Relaxed crystal structures

K2Zn6O7 (Pnnm), relaxed in r2SCAN:
{"group": "Pnnm", "cell": {"a": 10.884, "b": 10.819, "c": 3.312}, "sites": [["K", "4g", 0.3491, 0.367, 0], ["Zn", "4g", 0.107, 0.1341, 0], ["Zn", "4g", 0.1576, 0.5942, 0], ["Zn", "4g", 0.5782, 0.1479, 0], ["O", "2a", 0, 0, 0], ["O", "4g", 0.3117, 0.6956, 0], ["O", "4g", 0.0086, 0.6967, 0], ["O", "4g", 0.6759, 0.0011, 0]]}
